Relaxed structures from a DFT study of interstitial H in Sc2O3 (Ia-3)

They can include metastable forms and reference structures, such as a clean host or a free molecule. Learned potentials proposed many of the starting structures, and made any amorphous part.

A periodic cell (HO96Sc64, charge +1), relaxed in HSE06:
161
Lattice="0 9.8249 9.8249 -9.8249 -9.8249 0 0 -9.8249 9.8249" pbc="T T T"
O -1.528 -1.176 1.088
O -4.002 -3.278 1.264
O -6.083 -5.99 1.53
Sc -7.377 -7.376 2.456
Sc -4.585 -5 2.539
Sc -2.369 -2.445 2.541
Sc -0.347 0.019 2.452
O -8.661 -8.755 3.397
O -6.071 -3.842 3.396
O -3.735 -1.089 3.392
O -5.985 -8.306 3.748
O -3.839 -6.456 3.764
O -8.308 -6.078 3.845
O -1.051 -1.507 3.763
O -1.517 1.167 3.846
O -3.392 -3.764 3.851
Sc -4.909 -2.458 4.578
Sc 0 2.458 4.563
Sc -7.369 -9.472 4.909
Sc -2.446 -5.273 4.933
Sc -7.371 -4.563 4.92
Sc -2.456 -0.339 4.93
Sc -9.822 -12.288 5.277
Sc -4.918 -7.378 5.28
O -8.317 -10.991 5.975
O -3.39 -8.662 5.981
O -6.429 -6.079 5.984
O -1.518 -3.747 5.986
O -3.396 1.171 5.985
O -8.755 -8.309 6.082
O -1.065 -6.433 6.083
O -5.981 -3.398 6.082
O -3.844 -1.509 6.082
O -1.069 3.397 6.082
O -8.663 -13.673 6.421
O -6.077 -8.756 6.429
O -3.746 -5.987 6.436
O -8.657 -3.845 6.426
O -1.169 -1.066 6.433
Sc -7.399 -12.289 7.34
Sc -4.544 -9.804 7.346
Sc -9.476 -9.823 7.367
Sc -7.368 -7.368 7.369
Sc -2.451 -7.369 7.377
Sc -5.264 -4.914 7.376
Sc -0.354 -4.917 7.376
Sc -7.367 -2.456 7.373
Sc -2.458 -2.455 7.377
Sc -4.565 0.003 7.377
Sc -2.459 2.451 7.361
Sc -0.339 4.911 7.353
O -8.659 -15.805 8.311
O -6.09 -10.883 8.281
O -1.166 -8.762 8.313
O -8.662 -5.988 8.308
O -3.747 -3.841 8.31
O -6.081 -1.069 8.309
O -1.164 1.076 8.308
O -6.449 -13.569 8.722
O -8.756 -11.341 8.655
O -3.395 -10.987 8.73
O -3.841 -8.31 8.661
O -5.984 -6.433 8.662
O -1.068 -3.396 8.66
O -8.762 -1.519 8.66
O -3.841 1.526 8.662
O -1.066 6.421 8.651
O -8.303 -8.667 8.764
O -1.516 -6.08 8.758
O -6.432 -3.748 8.761
O -3.398 -1.161 8.761
O -1.519 3.751 8.763
Sc -4.958 -12.244 9.307
Sc -9.814 -7.377 9.473
Sc 0 -7.371 9.472
Sc -4.914 -2.456 9.476
Sc -7.375 -15.09 9.825
Sc -7.375 -10.175 9.82
Sc -2.458 -9.476 9.829
Sc -7.37 -5.266 9.826
Sc -2.457 -4.56 9.827
Sc -7.369 -0.353 9.825
Sc -2.456 0.355 9.825
Sc -2.419 5.227 9.779
Sc -4.911 -7.369 10.178
Sc 0 -2.459 10.175
Sc -4.918 2.46 10.178
Sc -0.003 7.374 10.172
O -8.302 -13.57 10.896
O -6.423 -8.684 10.9
O -3.398 -6.079 10.894
O -8.334 -3.748 10.891
O -1.505 -1.161 10.892
O -6.426 1.167 10.89
O -3.411 3.809 10.916
O -8.757 -16.253 10.989
O -5.912 -11.399 10.992
O -1.069 -8.311 10.99
O -8.757 -6.433 10.99
O -3.842 -3.395 10.991
O -5.987 -1.516 10.992
O -1.067 1.523 10.99
O -8.636 -10.891 11.338
O -3.744 -8.755 11.347
O -6.081 -5.989 11.341
O -1.163 -3.842 11.341
O -8.667 -1.067 11.338
O -3.744 1.091 11.34
O -1.219 5.972 11.331
H -4.693 -12.475 11.424
Sc -9.474 -14.741 12.28
Sc -7.388 -12.285 12.297
Sc -5.255 -9.809 12.295
Sc -7.369 -7.373 12.28
Sc -2.456 -7.364 12.283
Sc -9.478 -4.921 12.28
Sc -4.561 -4.912 12.279
Sc -7.375 -2.453 12.279
Sc -2.455 -2.457 12.277
Sc -5.265 0.003 12.28
Sc -0.347 0 12.28
Sc -2.44 2.453 12.281
O -8.656 -8.759 13.223
O -1.165 -5.981 13.223
O -6.085 -3.843 13.213
O -3.745 -1.065 13.215
O -1.166 3.844 13.226
O -8.751 -13.22 13.572
O -5.977 -8.308 13.573
O -3.844 -6.428 13.574
O -8.77 -3.4 13.567
O -1.063 -1.514 13.569
O -6.42 -10.992 13.664
O -8.31 -6.08 13.66
O -3.397 -3.746 13.665
O -6.432 -1.164 13.665
O -1.514 1.167 13.662
Sc -9.82 -7.372 14.387
Sc -4.914 -2.456 14.377
Sc -7.366 -9.474 14.741
Sc -2.458 -5.263 14.732
Sc -7.369 -4.562 14.725
Sc -2.454 -0.355 14.727
Sc -9.821 -12.276 15.087
Sc -4.914 -7.365 15.09
O -8.305 -10.992 15.806
O -6.431 -6.078 15.805
O -1.513 -3.746 15.802
O -8.754 -8.309 15.903
O -5.982 -3.395 15.897
O -3.84 -1.522 15.898
O -6.077 -8.753 16.255
O -3.746 -5.975 16.259
O -1.164 -1.071 16.252
Sc -9.47 -9.823 17.194
Sc -7.372 -7.372 17.195
Sc -5.277 -4.927 17.181
Sc -2.438 -2.451 17.175
O -3.75 -3.846 18.174
O -5.984 -6.423 18.488
O -8.308 -8.66 18.58

A periodic cell (HO96Sc64, charge -1), relaxed in HSE06:
161
Lattice="0 9.8249 9.8249 -9.8249 -9.8249 0 0 -9.8249 9.8249" pbc="T T T"
O -1.515 -1.171 1.064
O -3.844 -3.391 1.168
O -6.08 -5.975 1.519
Sc -2.433 -2.45 2.438
Sc -0.349 -0.023 2.433
Sc -7.374 -7.37 2.457
Sc -4.555 -4.908 2.459
O -8.657 -8.762 3.384
O -6.072 -3.839 3.392
O -3.746 -1.072 3.396
O -5.982 -8.301 3.741
O -3.84 -6.43 3.744
O -1.066 -1.521 3.748
O -8.309 -6.083 3.838
O -3.392 -3.748 3.845
O -1.517 1.161 3.839
Sc -4.919 -2.46 4.573
Sc -0.006 2.459 4.57
Sc -7.371 -9.474 4.906
Sc -2.453 -5.266 4.912
Sc -7.36 -4.565 4.903
Sc -2.458 -0.351 4.909
Sc -4.909 -7.369 5.259
Sc -0.002 -2.458 5.275
O -8.308 -10.997 5.982
O -3.39 -8.653 5.981
O -6.417 -6.091 5.969
O -1.517 -3.748 5.985
O -3.396 1.168 5.984
O -8.755 -8.332 6.067
O -1.064 -6.431 6.08
O -5.995 -3.406 6.093
O -3.845 -1.516 6.081
O -1.065 3.398 6.084
O -8.664 -3.864 6.338
O -8.66 -13.672 6.444
O -6.069 -8.774 6.409
O -3.739 -5.981 6.425
O -1.168 -1.068 6.429
Sc -7.372 -12.284 7.372
Sc -9.47 -9.833 7.366
Sc -4.562 -9.818 7.371
Sc -7.355 -7.399 7.362
Sc -2.458 -7.369 7.373
Sc -5.251 -4.913 7.367
Sc -0.355 -4.913 7.372
Sc -2.455 -2.455 7.371
Sc -4.573 -0.005 7.372
Sc -2.438 2.48 7.363
Sc -7.465 -2.552 7.465
Sc -0.283 5.002 7.477
O -8.674 -6.122 8.235
O -8.661 -15.801 8.307
O -6.086 -10.894 8.307
O -1.171 -8.75 8.308
O -3.72 -3.844 8.303
O -6.093 -1.082 8.319
O -1.168 1.07 8.304
O -6.002 -6.422 8.649
O -8.76 -11.356 8.66
O -3.85 -8.297 8.657
O -1.065 -3.394 8.661
O -8.778 -1.426 8.664
O -3.845 1.521 8.661
O -1.211 6.503 8.673
O -6.444 -13.572 8.76
O -3.421 -10.979 8.754
O -8.304 -8.7 8.753
O -1.517 -6.076 8.758
H -8.764 -3.851 8.763
O -6.339 -3.751 8.777
O -3.392 -1.159 8.751
O -1.502 3.771 8.775
Sc -4.921 -12.278 9.47
Sc -9.822 -7.388 9.457
Sc -0.002 -7.369 9.471
Sc -4.904 -2.446 9.478
Sc -7.478 -5.194 9.736
Sc -7.373 -15.092 9.826
Sc -7.371 -10.187 9.826
Sc -2.455 -9.482 9.831
Sc -2.456 -4.558 9.827
Sc -7.367 -0.338 9.825
Sc -2.459 0.358 9.82
Sc -2.476 5.281 9.821
Sc -9.736 -2.564 10.107
Sc -4.936 -7.345 10.174
Sc -0.001 -2.459 10.18
Sc -4.912 2.46 10.178
O -8.307 -13.573 10.889
O -6.434 -8.66 10.891
O -3.397 -6.075 10.894
O -1.519 -1.167 10.888
O -6.425 1.175 10.894
O -3.403 3.749 10.897
O -8.758 -16.254 10.988
O -5.981 -11.341 10.993
O -1.069 -8.309 10.988
O -8.775 -6.414 10.967
O -8.236 -3.76 11.035
O -3.838 -3.395 10.995
O -5.97 -1.503 11.003
O -1.072 1.51 10.989
O -8.661 -10.897 11.342
O -3.752 -8.752 11.341
O -6.085 -5.976 11.34
O -1.164 -3.845 11.342
O -8.65 -1.088 11.334
O -3.745 1.074 11.342
O -1.143 5.963 11.327
Sc -9.472 -14.739 12.281
Sc -7.368 -12.283 12.28
Sc -5.264 -9.821 12.282
Sc -2.458 -7.37 12.283
Sc -7.364 -7.35 12.258
Sc -9.458 -4.908 12.301
Sc -4.571 -4.918 12.279
Sc -2.458 -2.46 12.283
Sc -7.362 -2.442 12.312
Sc -5.26 0.004 12.282
Sc -0.354 0.001 12.278
Sc -2.451 2.463 12.275
O -8.661 -8.757 13.217
O -1.164 -5.981 13.222
O -6.068 -3.841 13.245
O -3.742 -1.068 13.214
O -1.165 3.841 13.228
O -8.757 -13.215 13.544
O -5.985 -8.308 13.57
O -3.84 -6.428 13.576
O -8.753 -3.391 13.613
O -1.069 -1.512 13.563
O -6.43 -10.993 13.67
O -8.304 -6.08 13.668
O -3.385 -3.744 13.675
O -6.41 -1.155 13.687
O -1.518 1.168 13.664
Sc -9.821 -7.371 14.38
Sc -4.906 -2.458 14.387
Sc -7.373 -9.485 14.743
Sc -7.366 -4.557 14.746
Sc -2.458 -0.346 14.734
Sc -2.434 -5.261 14.76
Sc -4.909 -7.369 15.089
Sc -0.001 -2.453 15.076
O -8.32 -11.005 15.82
O -6.429 -6.08 15.806
O -1.51 -3.736 15.826
O -8.752 -8.304 15.897
O -5.982 -3.394 15.91
O -3.862 -1.496 15.893
O -1.179 -1.056 16.241
O -6.081 -8.757 16.254
O -3.748 -5.978 16.259
Sc -9.478 -9.816 17.184
Sc -7.371 -7.367 17.193
Sc -5.276 -4.913 17.196
Sc -2.487 -2.449 17.179
O -3.789 -3.84 18.128
O -5.985 -6.429 18.486
O -8.303 -8.631 18.582

A periodic cell (HO96Sc64, charge +1), relaxed in DD-r2SCAN (23.5% exact exchange):
161
Lattice="0 9.7988 9.7988 -9.7988 -9.7988 0 0 -9.7988 9.7988" pbc="T T T"
O -1.525 -1.174 1.086
O -3.985 -3.274 1.258
O -6.068 -5.973 1.527
Sc -0.345 0.018 2.446
Sc -7.358 -7.356 2.451
Sc -4.574 -4.988 2.533
Sc -2.361 -2.44 2.536
O -8.638 -8.732 3.389
O -6.054 -3.831 3.385
O -3.725 -1.088 3.381
O -5.968 -8.283 3.739
O -3.829 -6.441 3.755
O -8.286 -6.062 3.836
O -3.384 -3.755 3.841
O -1.047 -1.502 3.754
O -1.514 1.164 3.837
Sc -4.897 -2.452 4.569
Sc -0.001 2.452 4.555
Sc -7.35 -9.448 4.897
Sc -2.44 -5.258 4.921
Sc -7.352 -4.553 4.907
Sc -2.45 -0.336 4.917
Sc -9.796 -12.254 5.262
Sc -4.905 -7.359 5.265
O -8.294 -10.962 5.96
O -3.381 -8.638 5.966
O -6.412 -6.063 5.968
O -1.515 -3.736 5.97
O -3.387 1.168 5.969
O -8.733 -8.286 6.067
O -1.062 -6.416 6.069
O -5.965 -3.389 6.067
O -3.834 -1.505 6.066
O -1.066 3.388 6.067
O -8.64 -13.638 6.406
O -6.062 -8.734 6.413
O -3.736 -5.97 6.421
O -8.634 -3.836 6.411
O -1.167 -1.062 6.417
Sc -7.379 -12.255 7.323
Sc -9.453 -9.796 7.349
Sc -4.535 -9.778 7.329
Sc -2.452 2.445 7.344
Sc -0.337 4.898 7.336
Sc -7.349 -7.348 7.35
Sc -2.445 -7.35 7.358
Sc -5.248 -4.901 7.357
Sc -0.352 -4.903 7.357
Sc -7.348 -2.45 7.354
Sc -2.452 -2.448 7.358
Sc -4.555 0.003 7.358
O -8.636 -15.763 8.289
O -6.075 -10.854 8.259
O -1.164 -8.74 8.292
O -8.639 -5.971 8.287
O -3.737 -3.832 8.288
O -6.065 -1.066 8.287
O -1.162 1.072 8.287
O -8.734 -11.311 8.633
O -3.832 -8.288 8.639
O -5.968 -6.416 8.639
O -1.064 -3.386 8.638
O -8.739 -1.515 8.637
O -3.832 1.522 8.64
O -1.064 6.405 8.63
O -6.432 -13.533 8.703
O -3.387 -10.959 8.71
O -8.281 -8.642 8.742
O -1.512 -6.064 8.737
O -6.415 -3.738 8.739
O -3.389 -1.158 8.739
O -1.516 3.741 8.742
Sc -4.945 -12.212 9.288
Sc -0.001 -7.351 9.45
Sc -9.789 -7.357 9.451
Sc -4.901 -2.45 9.454
Sc -7.356 -15.048 9.8
Sc -7.355 -10.146 9.795
Sc -2.452 -9.453 9.805
Sc -7.351 -5.249 9.801
Sc -2.451 -4.549 9.802
Sc -7.35 -0.35 9.8
Sc -2.45 0.352 9.8
Sc -2.416 5.214 9.758
Sc 0 -2.452 10.147
Sc -4.905 2.453 10.15
Sc -0.003 7.354 10.143
Sc -4.899 -7.349 10.15
O -8.28 -13.533 10.868
O -6.406 -8.66 10.871
O -3.389 -6.063 10.865
O -8.311 -3.738 10.863
O -1.502 -1.159 10.864
O -6.41 1.165 10.861
O -3.402 3.796 10.887
O -8.735 -16.21 10.962
O -5.898 -11.368 10.963
O -1.066 -8.289 10.962
O -8.735 -6.416 10.963
O -3.833 -3.385 10.963
O -5.97 -1.512 10.964
O -1.064 1.518 10.962
O -8.614 -10.861 11.309
O -3.734 -8.733 11.318
O -6.066 -5.972 11.312
O -1.16 -3.833 11.312
O -8.644 -1.064 11.309
O -3.734 1.086 11.312
O -1.214 5.955 11.303
H -4.667 -12.451 11.402
Sc -9.451 -14.701 12.249
Sc -7.35 -7.353 12.249
Sc -9.454 -4.908 12.249
Sc -4.552 -4.899 12.247
Sc -2.449 -2.45 12.246
Sc -7.356 -2.447 12.247
Sc -5.249 0.003 12.248
Sc -0.344 0 12.249
Sc -2.434 2.446 12.249
Sc -7.368 -12.251 12.264
Sc -5.239 -9.783 12.263
Sc -2.45 -7.344 12.251
O -8.632 -8.736 13.188
O -1.163 -5.964 13.188
O -6.069 -3.833 13.179
O -3.735 -1.061 13.181
O -1.164 3.835 13.191
O -8.729 -13.184 13.536
O -5.96 -8.286 13.537
O -3.834 -6.411 13.538
O -8.747 -3.39 13.532
O -1.06 -1.511 13.533
O -6.403 -10.963 13.629
O -8.287 -6.064 13.626
O -3.388 -3.735 13.631
O -6.416 -1.161 13.63
O -1.51 1.164 13.628
Sc -4.902 -2.449 14.342
Sc -9.794 -7.352 14.352
Sc -7.347 -9.451 14.703
Sc -2.451 -5.246 14.695
Sc -7.35 -4.552 14.687
Sc -2.448 -0.351 14.69
Sc -9.795 -12.244 15.046
Sc -4.901 -7.345 15.049
O -8.283 -10.963 15.764
O -6.415 -6.062 15.763
O -1.51 -3.736 15.761
O -8.731 -8.287 15.862
O -5.966 -3.386 15.857
O -3.831 -1.518 15.858
O -6.062 -8.73 16.213
O -3.736 -5.958 16.218
O -1.161 -1.067 16.21
Sc -9.448 -9.797 17.149
Sc -5.261 -4.914 17.136
Sc -2.432 -2.445 17.131
Sc -7.353 -7.352 17.151
O -3.741 -3.836 18.126
O -5.968 -6.406 18.439
O -8.286 -8.636 18.532

A periodic cell (HO96Sc64, charge -1), relaxed in DD-r2SCAN (23.5% exact exchange):
161
Lattice="0 9.7988 9.7988 -9.7988 -9.7988 0 0 -9.7988 9.7988" pbc="T T T"
O -1.509 -1.171 1.059
O -3.835 -3.381 1.165
O -6.065 -5.959 1.515
Sc -2.427 -2.445 2.432
Sc -0.346 -0.022 2.428
Sc -7.354 -7.35 2.45
Sc -4.546 -4.895 2.452
O -8.635 -8.74 3.375
O -6.057 -3.829 3.383
O -3.736 -1.069 3.386
O -5.965 -8.279 3.731
O -3.83 -6.413 3.734
O -1.063 -1.518 3.738
O -8.287 -6.067 3.828
O -3.383 -3.737 3.835
O -1.513 1.159 3.83
Sc -4.906 -2.454 4.563
Sc -0.006 2.452 4.561
Sc -7.352 -9.451 4.893
Sc -2.447 -5.25 4.899
Sc -7.341 -4.555 4.89
Sc -2.452 -0.349 4.896
Sc -4.896 -7.35 5.243
Sc -0.002 -2.451 5.259
O -8.285 -10.968 5.965
O -3.38 -8.63 5.965
O -6.4 -6.075 5.953
O -1.514 -3.738 5.968
O -3.386 1.165 5.968
O -8.732 -8.31 6.052
O -1.06 -6.414 6.064
O -5.98 -3.396 6.078
O -3.835 -1.513 6.065
O -1.06 3.392 6.071
O -8.642 -3.856 6.322
O -8.637 -13.636 6.427
O -6.053 -8.752 6.392
O -3.729 -5.965 6.408
O -1.166 -1.065 6.413
Sc -9.447 -9.807 7.346
Sc -7.335 -7.38 7.342
Sc -5.236 -4.9 7.348
Sc -2.432 2.473 7.345
Sc -7.352 -12.251 7.352
Sc -4.553 -9.792 7.351
Sc -2.452 -7.35 7.354
Sc -0.353 -4.9 7.353
Sc -7.444 -2.544 7.443
Sc -2.449 -2.449 7.351
Sc -4.563 -0.006 7.353
Sc -0.281 4.986 7.456
O -8.651 -6.108 8.212
O -8.639 -15.759 8.285
O -6.07 -10.865 8.285
O -1.168 -8.727 8.286
O -3.71 -3.835 8.28
O -6.078 -1.08 8.295
O -1.166 1.065 8.281
O -8.738 -11.327 8.636
O -3.841 -8.275 8.634
O -5.985 -6.406 8.626
O -1.062 -3.385 8.638
O -8.756 -1.422 8.641
O -3.836 1.517 8.637
O -6.428 -13.535 8.737
O -3.412 -10.951 8.732
O -8.282 -8.678 8.73
O -1.514 -6.06 8.736
H -8.745 -3.845 8.745
O -3.383 -1.157 8.729
O -1.21 6.487 8.651
O -6.322 -3.742 8.755
O -1.499 3.76 8.753
Sc -4.908 -12.246 9.447
Sc -9.795 -7.369 9.434
Sc -0.003 -7.349 9.448
Sc -4.891 -2.441 9.455
Sc -7.457 -5.18 9.712
Sc -7.354 -15.05 9.8
Sc -7.351 -10.159 9.801
Sc -2.448 -9.46 9.804
Sc -2.45 -4.549 9.801
Sc -7.348 -0.336 9.799
Sc -2.453 0.354 9.795
Sc -2.47 5.265 9.794
Sc -4.923 -7.327 10.144
Sc -9.712 -2.556 10.079
Sc -4.9 2.453 10.149
Sc -0.001 -2.453 10.151
O -8.285 -13.537 10.86
O -6.418 -8.637 10.861
O -8.753 -6.397 10.939
O -3.388 -6.06 10.864
O -1.516 -1.165 10.859
O -6.409 1.171 10.864
O -3.394 3.738 10.867
O -8.736 -16.211 10.96
O -5.965 -11.312 10.964
O -1.066 -8.287 10.96
O -8.212 -3.751 11.008
O -3.829 -3.386 10.967
O -5.954 -1.5 10.974
O -1.069 1.506 10.96
O -8.638 -10.867 11.312
O -3.741 -8.73 11.311
O -6.071 -5.958 11.307
O -1.162 -3.836 11.312
O -8.626 -1.085 11.305
O -3.735 1.07 11.313
O -1.141 5.946 11.297
Sc -9.449 -14.7 12.249
Sc -7.349 -12.25 12.248
Sc -5.249 -9.795 12.25
Sc -7.345 -7.331 12.226
Sc -4.562 -4.905 12.246
Sc -2.451 -2.454 12.25
Sc -5.244 0.004 12.25
Sc -0.351 0.001 12.245
Sc -2.444 2.456 12.242
Sc -2.452 -7.351 12.25
Sc -9.434 -4.895 12.269
Sc -7.342 -2.435 12.28
O -8.638 -8.734 13.181
O -1.162 -5.965 13.187
O -6.052 -3.832 13.21
O -3.731 -1.065 13.179
O -1.162 3.831 13.193
O -8.735 -13.18 13.508
O -5.969 -8.285 13.534
O -3.831 -6.412 13.54
O -1.066 -1.509 13.527
O -6.413 -10.964 13.634
O -8.282 -6.064 13.633
O -3.376 -3.734 13.639
O -8.73 -3.382 13.578
O -1.514 1.166 13.629
O -6.392 -1.153 13.652
Sc -9.795 -7.352 14.344
Sc -4.893 -2.452 14.351
Sc -7.353 -9.462 14.704
Sc -2.428 -5.245 14.721
Sc -7.347 -4.547 14.707
Sc -2.452 -0.344 14.694
Sc -4.896 -7.35 15.047
Sc -0.001 -2.448 15.034
O -8.296 -10.977 15.778
O -6.413 -6.065 15.763
O -1.507 -3.726 15.784
O -8.73 -8.282 15.855
O -5.966 -3.385 15.868
O -3.853 -1.492 15.851
O -6.065 -8.734 16.211
O -3.738 -5.962 16.216
O -1.176 -1.053 16.199
Sc -9.455 -9.79 17.139
Sc -7.352 -7.348 17.147
Sc -5.26 -4.901 17.15
Sc -2.482 -2.442 17.134
O -3.779 -3.83 18.08
O -5.969 -6.413 18.436
O -8.281 -8.609 18.534

A periodic cell (HO96Sc64, charge +1), relaxed in r2SCAN:
161
Lattice="0 9.8338 9.8338 -9.8338 -9.8338 0 0 -9.8338 9.8338" pbc="T T T"
O -1.531 -1.179 1.088
O -3.999 -3.287 1.262
O -6.091 -5.992 1.533
Sc -7.384 -7.382 2.46
Sc -4.589 -5.005 2.542
Sc -2.369 -2.449 2.545
Sc -0.347 0.019 2.455
O -8.667 -8.765 3.401
O -6.078 -3.848 3.398
O -3.736 -1.088 3.394
O -5.988 -8.313 3.751
O -3.845 -6.465 3.767
O -1.048 -1.508 3.766
O -8.315 -6.085 3.852
O -3.395 -3.766 3.858
O -1.52 1.17 3.853
Sc -4.914 -2.461 4.584
Sc -0.001 2.461 4.57
Sc -7.376 -9.481 4.914
Sc -2.449 -5.278 4.939
Sc -7.378 -4.568 4.925
Sc -2.459 -0.339 4.935
Sc -9.831 -12.299 5.283
Sc -4.923 -7.385 5.285
O -8.323 -11.003 5.979
O -3.393 -8.668 5.985
O -6.436 -6.087 5.987
O -1.521 -3.748 5.99
O -3.398 1.174 5.989
O -8.767 -8.315 6.091
O -1.063 -6.44 6.092
O -5.984 -3.401 6.091
O -3.85 -1.511 6.09
O -1.068 3.399 6.091
O -8.669 -13.689 6.43
O -6.085 -8.767 6.437
O -3.748 -5.99 6.444
O -8.663 -3.852 6.434
O -1.172 -1.064 6.441
Sc -7.406 -12.3 7.349
Sc -9.485 -9.831 7.375
Sc -4.549 -9.813 7.354
Sc -7.375 -7.374 7.377
Sc -2.453 -7.376 7.385
Sc -5.268 -4.918 7.384
Sc -0.354 -4.921 7.384
Sc -7.374 -2.458 7.381
Sc -2.461 -2.457 7.385
Sc -4.57 0.003 7.385
Sc -2.462 2.454 7.37
Sc -0.34 4.916 7.362
O -8.665 -15.817 8.318
O -6.098 -10.89 8.288
O -1.169 -8.773 8.321
O -8.668 -5.99 8.316
O -3.749 -3.848 8.317
O -6.089 -1.067 8.316
O -1.167 1.075 8.316
O -6.457 -13.58 8.735
O -8.768 -11.352 8.662
O -3.397 -10.998 8.742
O -3.848 -8.317 8.668
O -5.987 -6.44 8.669
O -1.066 -3.398 8.667
O -8.773 -1.521 8.666
O -3.848 1.528 8.669
O -1.066 6.429 8.658
O -8.31 -8.672 8.776
O -1.518 -6.087 8.771
O -6.439 -3.749 8.773
O -3.4 -1.164 8.773
O -1.523 3.754 8.777
Sc -4.962 -12.256 9.318
Sc -9.824 -7.383 9.483
Sc 0 -7.377 9.482
Sc -4.919 -2.459 9.486
Sc -7.382 -15.103 9.836
Sc -7.381 -10.184 9.83
Sc -2.461 -9.485 9.839
Sc -7.377 -5.269 9.837
Sc -2.459 -4.564 9.837
Sc -7.376 -0.352 9.835
Sc -2.458 0.355 9.835
Sc -2.427 5.234 9.793
Sc -4.916 -7.376 10.188
Sc 0 -2.461 10.184
Sc -4.922 2.462 10.188
Sc -0.003 7.38 10.181
O -8.309 -13.58 10.904
O -6.429 -8.69 10.908
O -3.401 -6.086 10.902
O -8.34 -3.75 10.899
O -1.508 -1.165 10.9
O -6.433 1.171 10.898
O -3.414 3.807 10.925
O -8.768 -16.269 11.002
O -5.917 -11.409 11.003
O -1.068 -8.317 11.003
O -8.768 -6.44 11.004
O -3.849 -3.397 11.004
O -5.989 -1.518 11.005
O -1.065 1.524 11.003
O -1.22 5.973 11.344
H -4.691 -12.491 11.437
O -8.642 -10.898 11.351
O -3.746 -8.766 11.359
O -6.089 -5.992 11.353
O -1.166 -3.849 11.353
O -8.673 -1.065 11.35
O -3.745 1.087 11.353
Sc -9.483 -14.754 12.292
Sc -7.395 -12.296 12.309
Sc -5.259 -9.818 12.307
Sc -7.376 -7.379 12.292
Sc -2.459 -7.37 12.295
Sc -9.487 -4.925 12.292
Sc -4.566 -4.916 12.291
Sc -7.382 -2.456 12.291
Sc -2.457 -2.459 12.29
Sc -5.269 0.003 12.292
Sc -0.347 0 12.293
Sc -2.442 2.454 12.293
O -8.662 -8.77 13.235
O -1.169 -5.983 13.235
O -6.092 -3.849 13.225
O -3.747 -1.063 13.227
O -1.17 3.851 13.238
O -8.762 -13.231 13.583
O -5.979 -8.315 13.584
O -3.85 -6.435 13.585
O -8.781 -3.402 13.579
O -1.061 -1.517 13.58
O -6.426 -11.004 13.681
O -8.316 -6.087 13.677
O -3.4 -3.747 13.682
O -6.44 -1.167 13.681
O -1.516 1.17 13.679
Sc -9.829 -7.378 14.401
Sc -4.919 -2.458 14.392
Sc -2.46 -5.267 14.747
Sc -7.376 -4.567 14.739
Sc -2.457 -0.354 14.742
Sc -7.373 -9.484 14.755
Sc -9.83 -12.288 15.101
Sc -4.919 -7.372 15.104
O -8.312 -11.004 15.819
O -6.439 -6.085 15.817
O -1.516 -3.747 15.815
O -8.765 -8.316 15.921
O -5.985 -3.397 15.914
O -3.846 -1.524 15.915
O -6.085 -8.764 16.272
O -3.748 -5.977 16.276
O -1.167 -1.069 16.268
Sc -9.48 -9.832 17.211
Sc -7.379 -7.379 17.212
Sc -5.281 -4.931 17.197
Sc -2.441 -2.453 17.192
O -3.753 -3.851 18.188
O -5.987 -6.431 18.504
O -8.315 -8.666 18.601
